Relaxed structures from a DFT study of gaseous Ga(OEt)3; name: triethoxogallium

They can include metastable forms and fragments. An ion may have rearranged or come apart. Learned potentials proposed many of the starting structures.

The neutral form of Ga(OEt)3 (6 C, 1 Ga, 15 H and 3 O atoms, singlet), relaxed in ωB97X-D3(BJ):
25
pbc="F F F"
Ga 0.538 -0.399 -0.215
C 1.234 2.815 0.203
C 2.256 1.7 0.368
O 1.661 0.491 0.83
H 0.498 2.553 -0.576
H 0.701 2.992 1.151
H 1.724 3.754 -0.101
H 2.787 1.533 -0.588
H 3.015 1.987 1.116
C -2.087 -0.336 -2.243
C -0.657 -0.549 -2.717
O 0.288 0.125 -1.892
H -2.803 -0.818 -2.927
H -2.321 0.74 -2.197
H -2.232 -0.774 -1.241
H -0.531 -0.148 -3.738
H -0.434 -1.631 -2.762
C -0.777 -1.266 2.702
C -0.121 -2.251 1.747
O -0.271 -1.86 0.386
H -1.844 -1.145 2.458
H -0.697 -1.617 3.744
H -0.284 -0.281 2.642
H -0.589 -3.246 1.845
H 0.948 -2.368 2.004

The cation of Ga(OEt)3 (6 C, 1 Ga, 15 H and 3 O atoms, charge +1, doublet), relaxed in ωB97X-D3(BJ):
25
pbc="F F F"
Ga 0.098 -0.271 0.301
C -1.649 0.115 -2.232
C -0.514 1.102 -2.044
O -0.083 1.165 -0.668
H -2.516 0.386 -1.61
H -1.98 0.09 -3.281
H -1.336 -0.916 -1.977
H 0.351 0.848 -2.678
H -0.831 2.122 -2.305
C 1.339 -2.507 -1.4
C 0.293 -2.941 -0.391
O 0.123 -1.962 0.654
H 1.473 -3.266 -2.186
H 2.313 -2.348 -0.911
H 1.039 -1.573 -1.914
H -0.681 -3.127 -0.874
H 0.597 -3.868 0.119
C 0.476 2.414 3.634
C 0.031 1.869 2.303
O 0.42 0.591 2.036
H 1.573 2.394 3.713
H 0.053 1.817 4.456
H 0.134 3.453 3.742
H -1.074 1.939 2.11
H 0.35 2.473 1.403

The anion of Ga(OEt)3 (6 C, 1 Ga, 15 H and 3 O atoms, charge -1, doublet), relaxed in ωB97X-D3(BJ):
25
pbc="F F F"
Ga 1.054 -0.31 0.236
C 0.198 3.143 0.396
C 0.936 2.257 1.403
O 0.415 0.962 1.454
H 0.286 2.709 -0.613
H -0.873 3.199 0.654
H 0.612 4.168 0.387
H 2.019 2.259 1.146
H 0.864 2.719 2.413
C -0.338 -0.978 -2.983
C 1.025 -0.412 -2.581
O 0.941 0.439 -1.477
H -0.255 -1.629 -3.874
H -1.037 -0.156 -3.213
H -0.756 -1.562 -2.148
H 1.453 0.149 -3.442
H 1.719 -1.263 -2.398
C -1.63 -1.614 2.186
C -0.447 -2.322 1.523
O -0.123 -1.767 0.283
H -2.516 -1.662 1.53
H -1.885 -2.082 3.155
H -1.382 -0.554 2.35
H -0.697 -3.397 1.387
H 0.416 -2.298 2.227
